Relaxed structures: R-3m Ti5Al2C3(0001) on Pnma Pd3B(001)

10 cells of Ti5Al2C3(0001) on 2 of Pd3B(001), with [10-10] along [100]; the film is strained by +3.2% and −0.6% in the plane and −0.7% along its normal. The learned potential PET-MAD placed the film on the substrate, for up to three pairs of terminations. DFT then relaxed up to 6 Å on each side of the interface, with the rest of the substrate held and the rest of the film rigid, and the same atoms of each slab alone.

The interface (20 Al, 20 B, 30 C, 60 Pd and 50 Ti atoms), relaxed in r2SCAN+rVV10:
180
Lattice="5.4737 0 0 0 15.2166 0 0 0 40.32" pbc="T T F"
Pd 2.971 1.903 7.094
Pd 4.433 4.304 7.097
Pd 4.435 7.111 7.1
Pd 2.971 9.511 7.094
Pd 4.433 11.912 7.097
Pd 4.435 14.72 7.1
B 0.408 5.708 7.171
B 0.408 13.317 7.171
Pd 1.747 4.311 7.728
Pd 1.749 7.102 7.726
Pd 1.747 11.919 7.728
Pd 1.749 14.71 7.726
Pd 0.22 1.903 7.891
Pd 0.22 9.512 7.891
B 3.281 5.708 8.298
B 3.281 13.316 8.298
B 2.069 1.9 8.915
B 2.069 9.508 8.915
Pd 5.231 5.704 9.407
Pd 5.231 13.312 9.407
Pd 3.689 0.547 9.516
Pd 3.69 3.254 9.515
Pd 3.689 8.155 9.516
Pd 3.69 10.863 9.515
Pd 0.966 0.536 10.223
Pd 0.965 3.266 10.224
Pd 0.966 8.144 10.223
Pd 0.965 10.874 10.224
Pd 2.51 5.704 10.289
Pd 2.51 13.313 10.289
B 4.867 1.901 10.749
B 4.867 9.51 10.749
B 0.604 5.707 11.388
B 0.604 13.316 11.388
Pd 2.945 1.902 11.829
Pd 2.945 9.51 11.829
Pd 4.489 4.346 11.913
Pd 4.489 7.066 11.913
Pd 4.489 11.955 11.913
Pd 4.489 14.674 11.913
Pd 1.758 4.344 12.615
Pd 1.758 7.071 12.615
Pd 1.764 11.957 12.622
Pd 1.765 14.673 12.622
Pd 0.194 1.9 12.719
Pd 0.193 9.515 12.72
B 3.351 5.707 13.084
B 3.35 13.314 13.148
B 2.115 1.924 13.777
B 2.114 9.501 13.778
Pd 5.277 13.318 14.239
Pd 5.229 5.709 14.284
Pd 3.69 0.542 14.369
Pd 3.666 3.266 14.428
Pd 3.66 8.157 14.429
Pd 3.692 10.881 14.371
Pd 0.972 0.541 15.014
Pd 0.916 3.278 14.998
Pd 0.909 8.142 15
Pd 0.974 10.88 15.017
Pd 2.514 5.712 15.064
Pd 2.581 13.321 15.138
B 4.821 1.869 15.562
B 4.822 9.55 15.563
B 0.626 5.732 16.193
B 0.623 13.331 16.162
Pd 4.602 11.931 16.897
Pd 4.603 14.731 16.897
Pd 3.202 1.868 16.98
B 3.289 5.72 17.034
Pd 3.204 9.576 16.982
Pd 4.712 4.314 17.115
Pd 4.705 7.136 17.125
Pd 0.515 1.955 17.381
Pd 1.931 4.262 17.363
Pd 1.928 7.176 17.364
Pd 0.52 9.488 17.383
Pd 1.801 11.942 17.408
Pd 1.803 14.718 17.406
B 3.397 13.332 17.774
Ti 3.299 2.691 19.492
Ti 0.536 4.165 19.54
Ti 3.3 5.728 19.519
Ti 0.535 7.292 19.542
Ti 3.298 8.765 19.494
Ti 0.538 13.336 19.5
Ti 0.585 1.109 19.594
Ti 0.584 10.347 19.594
Ti 3.293 11.83 19.569
Ti 3.294 14.842 19.567
C 2.393 1.176 20.602
C 5.104 2.67 20.594
C 2.378 4.204 20.581
C 5.116 5.728 20.561
C 2.378 7.252 20.581
C 5.103 8.786 20.596
C 2.392 10.28 20.603
C 5.109 11.837 20.608
C 2.361 13.336 20.63
C 5.109 14.836 20.607
Ti 4.202 1.168 21.892
Ti 1.475 2.691 21.891
Ti 4.2 4.205 21.883
Ti 1.468 5.729 21.875
Ti 4.2 7.251 21.884
Ti 1.475 8.766 21.892
Ti 4.201 10.289 21.892
Ti 1.472 11.824 21.902
Ti 4.202 13.337 21.904
Ti 1.472 14.849 21.902
C 0.561 1.164 23.174
C 3.297 2.688 23.17
C 0.559 4.208 23.166
C 3.297 5.728 23.167
C 0.558 7.248 23.167
C 3.297 8.769 23.17
C 0.561 10.293 23.174
C 3.296 11.814 23.178
C 0.556 13.337 23.178
C 3.296 14.859 23.178
Ti 2.377 1.163 24.235
Ti 5.114 2.685 24.235
Ti 2.377 4.207 24.235
Ti 5.114 5.728 24.235
Ti 2.377 7.25 24.235
Ti 5.114 8.772 24.235
Ti 2.377 10.293 24.235
Ti 5.114 11.815 24.235
Ti 2.377 13.336 24.235
Ti 5.114 14.858 24.235
Al 4.197 1.163 26.512
Al 1.46 2.684 26.512
Al 4.197 4.206 26.512
Al 1.46 5.728 26.512
Al 4.197 7.249 26.512
Al 1.46 8.771 26.512
Al 4.197 10.293 26.512
Al 1.46 11.814 26.512
Al 4.197 13.336 26.512
Al 1.46 14.857 26.512
Ti 2.384 1.16 28.751
Ti 5.12 2.682 28.751
Ti 2.384 4.203 28.751
Ti 5.12 5.725 28.751
Ti 2.384 7.247 28.751
Ti 5.12 8.768 28.751
Ti 2.384 10.29 28.751
Ti 5.12 11.812 28.751
Ti 2.384 13.333 28.751
Ti 5.12 14.855 28.751
C 0.56 1.159 29.885
C 3.297 2.681 29.885
C 0.56 4.202 29.885
C 3.297 5.724 29.885
C 0.56 7.245 29.885
C 3.297 8.767 29.885
C 0.56 10.289 29.885
C 3.297 11.81 29.885
C 0.56 13.332 29.885
C 3.297 14.854 29.885
Ti 4.211 1.16 31.033
Ti 1.474 2.682 31.033
Ti 4.211 4.203 31.033
Ti 1.474 5.725 31.033
Ti 4.211 7.247 31.033
Ti 1.474 8.768 31.033
Ti 4.211 10.29 31.033
Ti 1.474 11.812 31.033
Ti 4.211 13.333 31.033
Ti 1.474 14.855 31.033
Al 2.414 1.159 33.248
Al 5.151 2.681 33.248
Al 2.414 4.202 33.248
Al 5.151 5.724 33.248
Al 2.414 7.245 33.248
Al 5.151 8.767 33.248
Al 2.414 10.289 33.248
Al 5.151 11.81 33.248
Al 2.414 13.332 33.248
Al 5.151 14.854 33.248

The strained slab of R-3m Ti5Al2C3(0001) alone (20 Al, 30 C and 50 Ti atoms), relaxed in r2SCAN+rVV10:
100
Lattice="5.4737 0 0 0 15.2166 0 0 0 26.88" pbc="T T F"
Ti 0.573 1.168 6.594
Ti 3.31 2.689 6.594
Ti 0.573 4.211 6.594
Ti 3.31 5.732 6.595
Ti 0.573 7.254 6.595
Ti 3.31 8.776 6.595
Ti 0.573 10.298 6.595
Ti 3.31 11.819 6.595
Ti 0.573 13.341 6.594
Ti 3.31 14.863 6.594
C 2.386 1.168 7.591
C 5.123 2.689 7.591
C 2.386 4.211 7.591
C 5.123 5.733 7.591
C 2.386 7.254 7.591
C 5.123 8.776 7.591
C 2.386 10.298 7.591
C 5.123 11.819 7.591
C 2.386 13.341 7.591
C 5.123 14.863 7.591
Ti 4.215 1.167 8.922
Ti 1.478 2.689 8.922
Ti 4.215 4.211 8.922
Ti 1.478 5.732 8.922
Ti 4.215 7.254 8.922
Ti 1.478 8.776 8.922
Ti 4.215 10.297 8.922
Ti 1.478 11.819 8.922
Ti 4.215 13.341 8.922
Ti 1.478 14.863 8.922
C 0.568 1.168 10.194
C 3.305 2.689 10.194
C 0.569 4.211 10.194
C 3.305 5.733 10.194
C 0.569 7.254 10.194
C 3.305 8.776 10.194
C 0.569 10.298 10.194
C 3.305 11.819 10.194
C 0.569 13.341 10.194
C 3.305 14.863 10.194
Ti 2.385 1.168 11.255
Ti 5.122 2.689 11.255
Ti 2.385 4.211 11.255
Ti 5.122 5.733 11.255
Ti 2.385 7.254 11.255
Ti 5.122 8.776 11.255
Ti 2.385 10.298 11.255
Ti 5.122 11.819 11.255
Ti 2.385 13.341 11.255
Ti 5.122 14.863 11.255
Al 4.205 1.167 13.532
Al 1.468 2.689 13.532
Al 4.205 4.21 13.532
Al 1.468 5.732 13.532
Al 4.205 7.254 13.532
Al 1.468 8.775 13.532
Al 4.205 10.297 13.532
Al 1.468 11.819 13.532
Al 4.205 13.34 13.532
Al 1.468 14.862 13.532
Ti 2.392 1.165 15.771
Ti 5.129 2.686 15.771
Ti 2.392 4.208 15.771
Ti 5.129 5.729 15.771
Ti 2.392 7.251 15.771
Ti 5.129 8.773 15.771
Ti 2.392 10.294 15.771
Ti 5.129 11.816 15.771
Ti 2.392 13.338 15.771
Ti 5.129 14.859 15.771
C 0.568 1.163 16.905
C 3.305 2.685 16.905
C 0.568 4.207 16.905
C 3.305 5.728 16.905
C 0.568 7.25 16.905
C 3.305 8.772 16.905
C 0.568 10.293 16.905
C 3.305 11.815 16.905
C 0.568 13.337 16.905
C 3.305 14.858 16.905
Ti 4.219 1.165 18.053
Ti 1.482 2.686 18.053
Ti 4.219 4.208 18.053
Ti 1.482 5.73 18.053
Ti 4.219 7.251 18.053
Ti 1.482 8.773 18.053
Ti 4.219 10.294 18.053
Ti 1.482 11.816 18.053
Ti 4.219 13.338 18.053
Ti 1.482 14.859 18.053
Al 2.423 1.163 20.268
Al 5.159 2.685 20.268
Al 2.423 4.207 20.268
Al 5.159 5.728 20.268
Al 2.423 7.25 20.268
Al 5.159 8.772 20.268
Al 2.423 10.293 20.268
Al 5.159 11.815 20.268
Al 2.423 13.337 20.268
Al 5.159 14.858 20.268

The interface (20 Al, 20 B, 30 C, 60 Pd and 50 Ti atoms), relaxed in r2SCAN+rVV10:
180
Lattice="5.4737 0 0 0 15.2166 0 0 0 40.32" pbc="T T F"
Pd 2.971 1.903 7.271
Pd 4.433 4.304 7.274
B 0.408 5.708 7.348
Pd 4.435 7.111 7.277
Pd 2.971 9.511 7.271
Pd 4.433 11.912 7.274
B 0.408 13.317 7.348
Pd 4.435 14.72 7.277
Pd 1.747 4.311 7.905
Pd 1.749 7.102 7.902
Pd 1.747 11.919 7.905
Pd 1.749 14.71 7.902
Pd 0.22 1.903 8.068
Pd 0.22 9.512 8.068
B 3.281 5.708 8.474
B 3.281 13.316 8.474
B 2.069 1.9 9.092
B 2.069 9.508 9.092
Pd 5.231 5.704 9.584
Pd 5.231 13.312 9.584
Pd 3.689 0.547 9.693
Pd 3.69 3.254 9.692
Pd 3.689 8.155 9.693
Pd 3.69 10.863 9.692
Pd 0.966 0.536 10.4
Pd 0.965 3.266 10.401
Pd 0.966 8.144 10.4
Pd 0.965 10.874 10.401
Pd 2.51 5.704 10.466
Pd 2.51 13.313 10.466
B 4.867 1.901 10.925
B 4.867 9.51 10.925
B 0.604 5.707 11.565
B 0.604 13.316 11.565
Pd 2.945 1.902 12.006
Pd 2.945 9.51 12.006
Pd 4.489 4.346 12.09
Pd 4.489 7.066 12.09
Pd 4.489 11.955 12.09
Pd 4.489 14.674 12.09
Pd 1.73 4.326 12.799
Pd 1.731 7.087 12.798
Pd 1.755 11.952 12.812
Pd 1.756 14.677 12.811
Pd 0.205 1.886 12.911
Pd 0.205 9.527 12.911
B 3.318 5.706 13.178
B 3.342 13.313 13.318
B 2.121 1.885 13.985
B 2.121 9.532 13.984
Pd 5.19 5.707 14.435
Pd 5.29 13.316 14.385
Pd 3.721 0.517 14.517
Pd 3.722 10.899 14.517
Pd 3.68 3.234 14.573
Pd 3.68 8.182 14.572
Pd 0.917 3.205 15.244
Pd 2.442 5.708 15.15
Pd 0.917 8.209 15.243
Pd 0.992 0.515 15.271
Pd 0.992 10.9 15.273
Pd 2.607 13.317 15.335
B 4.809 1.819 15.817
B 4.809 9.594 15.817
B 0.63 5.714 16.315
B 0.691 13.319 16.26
Pd 2.925 1.799 16.933
Pd 2.925 9.621 16.932
B 3.208 5.712 16.995
Pd 4.622 11.953 17.02
Pd 4.622 14.685 17.021
Pd 4.671 4.349 17.12
Pd 4.669 7.077 17.12
Pd 1.92 4.248 17.566
Pd 1.919 7.174 17.568
Pd 1.857 11.98 17.707
Pd 1.857 14.656 17.708
Pd 0.004 1.981 17.918
Pd 0.003 9.443 17.921
B 3.436 13.318 18.149
Al 3.811 0.199 19.349
Al 3.319 2.841 19.27
Al 3.378 5.711 19.349
Al 3.318 8.582 19.271
Al 3.811 11.223 19.349
Al 0.159 13.319 19.264
Al 0.446 4.181 19.468
Al 0.443 7.242 19.468
Al 1.114 0.782 19.611
Al 1.115 10.642 19.613
Ti 2.528 13.319 21.54
Ti 5.243 2.615 21.612
Ti 2.489 4.193 21.632
Ti 5.207 5.711 21.641
Ti 2.489 7.229 21.632
Ti 5.243 8.807 21.613
Ti 2.575 1.156 21.721
Ti 2.575 10.266 21.721
Ti 5.27 11.807 21.706
Ti 5.27 14.832 21.705
C 4.367 1.14 22.829
C 1.598 2.672 22.784
C 4.325 4.173 22.765
C 1.578 5.711 22.768
C 4.325 7.249 22.765
C 1.598 8.75 22.785
C 4.367 10.283 22.83
C 1.634 11.812 22.789
C 4.331 13.32 22.782
C 1.634 14.827 22.788
Ti 0.708 1.147 23.934
Ti 3.43 2.68 23.925
Ti 0.67 4.185 23.903
Ti 3.413 5.711 23.901
Ti 0.67 7.237 23.903
Ti 3.43 8.742 23.925
Ti 0.708 10.275 23.934
Ti 3.428 11.818 23.93
Ti 0.717 13.32 23.922
Ti 3.428 14.822 23.93
Al 2.487 1.146 26.182
Al 5.224 2.668 26.182
Al 2.487 4.19 26.182
Al 5.224 5.711 26.182
Al 2.487 7.233 26.182
Al 5.224 8.755 26.182
Al 2.487 10.276 26.182
Al 5.224 11.798 26.182
Al 2.487 13.32 26.182
Al 5.224 14.841 26.182
Ti 0.672 1.146 28.46
Ti 3.409 2.667 28.46
Ti 0.672 4.189 28.46
Ti 3.409 5.711 28.46
Ti 0.672 7.233 28.46
Ti 3.409 8.754 28.46
Ti 0.672 10.276 28.46
Ti 3.409 11.798 28.46
Ti 0.672 13.319 28.46
Ti 3.409 14.841 28.46
C 4.325 1.145 29.52
C 1.588 2.667 29.52
C 4.325 4.189 29.52
C 1.588 5.71 29.52
C 4.325 7.232 29.52
C 1.588 8.754 29.52
C 4.325 10.275 29.52
C 1.588 11.797 29.52
C 4.325 13.319 29.52
C 1.588 14.84 29.52
Ti 2.502 1.145 30.784
Ti 5.238 2.667 30.784
Ti 2.502 4.189 30.784
Ti 5.238 5.71 30.784
Ti 2.502 7.232 30.784
Ti 5.238 8.754 30.784
Ti 2.502 10.275 30.784
Ti 5.238 11.797 30.784
Ti 2.502 13.319 30.784
Ti 5.238 14.84 30.784
C 0.677 1.144 32.111
C 3.414 2.666 32.111
C 0.677 4.188 32.111
C 3.414 5.709 32.111
C 0.677 7.231 32.111
C 3.414 8.752 32.111
C 0.677 10.274 32.111
C 3.414 11.796 32.111
C 0.677 13.317 32.111
C 3.414 14.839 32.111
Ti 4.338 1.144 33.102
Ti 1.601 2.666 33.102
Ti 4.338 4.188 33.102
Ti 1.601 5.709 33.102
Ti 4.338 7.231 33.102
Ti 1.601 8.753 33.102
Ti 4.338 10.274 33.102
Ti 1.601 11.796 33.102
Ti 4.338 13.318 33.102
Ti 1.601 14.839 33.102

The strained slab of R-3m Ti5Al2C3(0001) alone (20 Al, 30 C and 50 Ti atoms), relaxed in r2SCAN+rVV10:
100
Lattice="5.4737 0 0 0 15.2166 0 0 0 26.88" pbc="T T F"
Al 0.703 1.146 6.61
Al 3.44 2.667 6.61
Al 0.704 4.189 6.609
Al 3.441 5.711 6.61
Al 0.703 7.232 6.61
Al 3.441 8.754 6.61
Al 0.703 10.276 6.61
Al 3.44 11.797 6.609
Al 0.704 13.319 6.61
Al 3.44 14.841 6.61
Ti 2.514 1.146 8.812
Ti 5.25 2.668 8.812
Ti 2.514 4.189 8.812
Ti 5.25 5.711 8.812
Ti 2.513 7.233 8.812
Ti 5.25 8.755 8.812
Ti 2.513 10.276 8.812
Ti 5.25 11.798 8.812
Ti 2.514 13.319 8.812
Ti 5.25 14.841 8.812
C 4.339 1.146 9.964
C 1.602 2.668 9.964
C 4.339 4.189 9.964
C 1.602 5.711 9.964
C 4.339 7.233 9.964
C 1.602 8.755 9.964
C 4.339 10.276 9.964
C 1.602 11.798 9.964
C 4.339 13.32 9.964
C 1.602 14.841 9.964
Ti 0.687 1.146 11.087
Ti 3.423 2.668 11.087
Ti 0.687 4.189 11.087
Ti 3.424 5.711 11.087
Ti 0.687 7.233 11.088
Ti 3.424 8.755 11.087
Ti 0.687 10.276 11.088
Ti 3.423 11.798 11.087
Ti 0.687 13.32 11.087
Ti 3.424 14.841 11.088
Al 2.489 1.148 13.349
Al 5.226 2.67 13.349
Al 2.489 4.191 13.349
Al 5.226 5.713 13.349
Al 2.489 7.235 13.349
Al 5.226 8.756 13.349
Al 2.489 10.278 13.349
Al 5.226 11.8 13.349
Al 2.489 13.321 13.349
Al 5.226 14.843 13.349
Ti 0.673 1.148 15.626
Ti 3.41 2.669 15.626
Ti 0.673 4.191 15.626
Ti 3.41 5.713 15.626
Ti 0.673 7.234 15.626
Ti 3.41 8.756 15.626
Ti 0.673 10.278 15.626
Ti 3.41 11.799 15.626
Ti 0.673 13.321 15.626
Ti 3.41 14.843 15.626
C 4.327 1.147 16.686
C 1.59 2.669 16.686
C 4.327 4.19 16.686
C 1.59 5.712 16.686
C 4.327 7.234 16.686
C 1.59 8.755 16.686
C 4.327 10.277 16.686
C 1.59 11.799 16.686
C 4.327 13.32 16.686
C 1.59 14.842 16.686
Ti 2.503 1.147 17.95
Ti 5.24 2.669 17.95
Ti 2.503 4.19 17.95
Ti 5.24 5.712 17.95
Ti 2.503 7.234 17.95
Ti 5.24 8.755 17.95
Ti 2.503 10.277 17.95
Ti 5.24 11.799 17.95
Ti 2.503 13.32 17.95
Ti 5.24 14.842 17.95
C 0.679 1.146 19.277
C 3.416 2.667 19.277
C 0.679 4.189 19.277
C 3.416 5.711 19.277
C 0.679 7.233 19.277
C 3.416 8.754 19.277
C 0.679 10.276 19.277
C 3.416 11.798 19.277
C 0.679 13.319 19.277
C 3.416 14.841 19.277
Ti 4.34 1.146 20.269
Ti 1.603 2.668 20.269
Ti 4.34 4.189 20.269
Ti 1.603 5.711 20.269
Ti 4.34 7.233 20.269
Ti 1.603 8.754 20.269
Ti 4.34 10.276 20.269
Ti 1.603 11.798 20.269
Ti 4.34 13.319 20.269
Ti 1.603 14.841 20.269

The interface (20 Al, 20 B, 30 C, 60 Pd and 50 Ti atoms), relaxed in r2SCAN+rVV10:
180
Lattice="5.4737 0 0 0 15.2166 0 0 0 40.32" pbc="T T F"
Pd 2.971 1.903 7.247
Pd 2.971 9.511 7.247
Pd 4.433 4.304 7.25
B 0.408 5.708 7.324
Pd 4.435 7.111 7.253
Pd 4.433 11.912 7.25
B 0.408 13.317 7.324
Pd 4.435 14.72 7.253
Pd 1.747 4.311 7.881
Pd 1.749 7.102 7.879
Pd 1.747 11.919 7.881
Pd 1.749 14.71 7.879
Pd 0.22 1.903 8.044
Pd 0.22 9.512 8.044
B 3.281 5.708 8.451
B 3.281 13.316 8.451
B 2.069 1.9 9.068
B 2.069 9.508 9.068
Pd 5.231 5.704 9.56
Pd 5.231 13.312 9.56
Pd 3.689 0.547 9.669
Pd 3.69 3.254 9.668
Pd 3.689 8.155 9.669
Pd 3.69 10.863 9.668
Pd 0.966 0.536 10.376
Pd 0.965 3.266 10.377
Pd 2.51 5.704 10.442
Pd 0.966 8.144 10.376
Pd 0.965 10.874 10.377
Pd 2.51 13.313 10.442
B 4.867 1.901 10.902
B 4.867 9.51 10.902
B 0.604 5.707 11.541
B 0.604 13.316 11.541
Pd 2.945 1.902 11.982
Pd 2.945 9.51 11.982
Pd 4.489 4.346 12.066
Pd 4.489 7.066 12.066
Pd 4.489 11.955 12.066
Pd 4.489 14.674 12.066
Pd 1.73 4.326 12.774
Pd 1.731 7.086 12.775
Pd 1.755 11.952 12.786
Pd 1.756 14.677 12.788
Pd 0.205 1.886 12.887
Pd 0.206 9.525 12.886
B 3.318 5.705 13.154
B 3.341 13.314 13.291
B 2.12 1.885 13.959
B 2.123 9.524 13.959
Pd 5.189 5.708 14.411
Pd 5.286 13.315 14.363
Pd 3.724 0.516 14.492
Pd 3.677 3.233 14.549
Pd 3.687 8.177 14.547
Pd 3.722 10.893 14.492
Pd 2.442 5.708 15.128
Pd 0.996 0.516 15.247
Pd 0.915 3.208 15.221
Pd 0.925 8.21 15.222
Pd 0.994 10.899 15.245
Pd 2.607 13.311 15.308
B 4.81 1.821 15.791
B 4.811 9.591 15.793
B 0.695 13.293 16.237
B 0.631 5.661 16.288
Pd 2.93 1.785 16.911
Pd 2.924 9.603 16.905
B 3.208 5.691 16.975
Pd 4.623 11.93 16.993
Pd 4.624 14.664 16.983
Pd 4.662 4.317 17.107
Pd 4.68 7.044 17.081
Pd 1.917 4.229 17.548
Pd 1.924 7.156 17.546
Pd 1.862 11.965 17.686
Pd 1.859 14.639 17.681
Pd 0.012 1.953 17.891
Pd 5.471 9.414 17.894
B 3.446 13.301 18.122
Al 3.328 2.817 19.25
Al 3.326 8.557 19.245
Al 0.176 13.296 19.235
Al 3.823 0.174 19.318
Al 3.394 5.686 19.328
Al 3.821 11.202 19.322
Al 0.447 4.157 19.449
Al 0.446 7.212 19.442
Al 1.13 0.77 19.587
Al 1.13 10.598 19.58
Ti 5.264 2.6 21.612
Ti 2.512 4.166 21.631
Ti 5.231 5.686 21.64
Ti 2.512 7.205 21.63
Ti 5.264 8.771 21.61
Ti 2.539 13.294 21.556
Ti 2.586 1.131 21.707
Ti 2.585 10.24 21.705
Ti 5.285 11.781 21.688
Ti 5.285 14.806 21.688
C 4.38 1.116 22.74
C 1.611 2.646 22.705
C 4.341 4.148 22.694
C 1.598 5.686 22.695
C 4.34 7.224 22.693
C 1.61 8.725 22.703
C 4.38 10.255 22.739
C 1.645 11.79 22.704
C 4.335 13.293 22.699
C 1.645 14.797 22.705
Ti 0.72 1.12 24.003
Ti 3.452 2.651 23.997
Ti 0.698 4.162 23.983
Ti 3.438 5.686 23.987
Ti 0.698 7.21 23.982
Ti 3.452 8.72 23.996
Ti 0.72 10.251 24.002
Ti 3.447 11.782 23.997
Ti 0.728 13.294 23.995
Ti 3.447 14.806 23.998
C 2.54 1.121 25.279
C 5.277 2.642 25.279
C 2.54 4.164 25.279
C 5.277 5.686 25.279
C 2.54 7.207 25.279
C 5.277 8.729 25.279
C 2.54 10.25 25.279
C 5.277 11.772 25.279
C 2.54 13.294 25.279
C 5.277 14.815 25.279
Ti 4.359 1.121 26.342
Ti 1.622 2.642 26.342
Ti 4.359 4.164 26.342
Ti 1.622 5.686 26.342
Ti 4.359 7.207 26.342
Ti 1.622 8.729 26.342
Ti 4.359 10.251 26.342
Ti 1.622 11.772 26.342
Ti 4.359 13.294 26.342
Ti 1.622 14.816 26.342
Al 0.705 1.12 28.619
Al 3.442 2.642 28.619
Al 0.705 4.163 28.619
Al 3.442 5.685 28.619
Al 0.705 7.207 28.619
Al 3.442 8.728 28.619
Al 0.705 10.25 28.619
Al 3.442 11.771 28.619
Al 0.705 13.293 28.619
Al 3.442 14.815 28.619
Ti 4.366 1.116 30.865
Ti 1.629 2.637 30.865
Ti 4.366 4.159 30.865
Ti 1.629 5.681 30.865
Ti 4.366 7.202 30.865
Ti 1.629 8.724 30.865
Ti 4.366 10.246 30.865
Ti 1.629 11.767 30.865
Ti 4.366 13.289 30.865
Ti 1.629 14.811 30.865
C 2.544 1.116 32.004
C 5.28 2.637 32.004
C 2.544 4.159 32.004
C 5.28 5.681 32.004
C 2.544 7.202 32.004
C 5.28 8.724 32.004
C 2.544 10.246 32.004
C 5.28 11.767 32.004
C 2.544 13.289 32.004
C 5.28 14.811 32.004
Ti 0.721 1.116 33.121
Ti 3.458 2.637 33.121
Ti 0.721 4.159 33.121
Ti 3.458 5.681 33.121
Ti 0.721 7.202 33.121
Ti 3.458 8.724 33.121
Ti 0.721 10.246 33.121
Ti 3.458 11.767 33.121
Ti 0.721 13.289 33.121
Ti 3.458 14.811 33.121

The strained slab of R-3m Ti5Al2C3(0001) alone (20 Al, 30 C and 50 Ti atoms), relaxed in r2SCAN+rVV10:
100
Lattice="5.4737 0 0 0 15.2166 0 0 0 26.88" pbc="T T F"
Al 0.738 1.12 6.588
Al 3.472 2.637 6.587
Al 0.733 4.163 6.587
Al 3.471 5.683 6.587
Al 0.734 7.205 6.587
Al 3.471 8.727 6.587
Al 0.735 10.248 6.587
Al 3.471 11.772 6.587
Al 0.733 13.289 6.587
Al 3.467 14.817 6.587
Ti 2.526 1.12 8.818
Ti 5.263 2.641 8.817
Ti 2.526 4.163 8.816
Ti 5.263 5.685 8.817
Ti 2.526 7.206 8.817
Ti 5.263 8.728 8.817
Ti 2.527 10.25 8.817
Ti 5.263 11.771 8.818
Ti 2.526 13.293 8.817
Ti 5.263 14.815 8.816
C 4.348 1.119 9.889
C 1.611 2.641 9.89
C 4.348 4.162 9.889
C 1.611 5.684 9.889
C 4.348 7.206 9.889
C 1.611 8.727 9.889
C 4.348 10.249 9.889
C 1.61 11.771 9.889
C 4.347 13.292 9.889
C 1.61 14.814 9.889
Ti 0.7 1.121 11.166
Ti 3.437 2.643 11.166
Ti 0.701 4.164 11.166
Ti 3.437 5.686 11.166
Ti 0.7 7.208 11.166
Ti 3.437 8.729 11.166
Ti 0.701 10.251 11.166
Ti 3.436 11.773 11.166
Ti 0.7 13.294 11.166
Ti 3.438 14.816 11.166
C 2.526 1.119 12.451
C 5.263 2.641 12.451
C 2.526 4.162 12.451
C 5.263 5.684 12.451
C 2.526 7.206 12.451
C 5.263 8.727 12.451
C 2.526 10.249 12.451
C 5.263 11.771 12.451
C 2.526 13.293 12.451
C 5.263 14.814 12.451
Ti 4.345 1.119 13.514
Ti 1.608 2.641 13.514
Ti 4.345 4.163 13.514
Ti 1.608 5.684 13.514
Ti 4.345 7.206 13.514
Ti 1.608 8.727 13.514
Ti 4.345 10.249 13.514
Ti 1.608 11.771 13.514
Ti 4.345 13.293 13.514
Ti 1.608 14.814 13.514
Al 0.691 1.119 15.791
Al 3.428 2.64 15.791
Al 0.691 4.162 15.791
Al 3.428 5.684 15.791
Al 0.691 7.205 15.791
Al 3.428 8.727 15.791
Al 0.691 10.248 15.791
Al 3.428 11.77 15.791
Al 0.691 13.292 15.791
Al 3.428 14.814 15.791
Ti 4.352 1.114 18.037
Ti 1.615 2.636 18.037
Ti 4.352 4.158 18.037
Ti 1.615 5.679 18.037
Ti 4.352 7.201 18.037
Ti 1.615 8.723 18.037
Ti 4.352 10.244 18.037
Ti 1.615 11.766 18.037
Ti 4.352 13.288 18.037
Ti 1.615 14.809 18.037
C 2.53 1.114 19.176
C 5.267 2.636 19.176
C 2.53 4.158 19.176
C 5.267 5.679 19.176
C 2.53 7.201 19.176
C 5.267 8.723 19.176
C 2.53 10.244 19.176
C 5.267 11.766 19.176
C 2.53 13.288 19.176
C 5.267 14.809 19.176
Ti 0.707 1.114 20.293
Ti 3.444 2.636 20.293
Ti 0.707 4.158 20.293
Ti 3.444 5.679 20.293
Ti 0.707 7.201 20.293
Ti 3.444 8.723 20.293
Ti 0.707 10.244 20.293
Ti 3.444 11.766 20.293
Ti 0.707 13.288 20.293
Ti 3.444 14.809 20.293
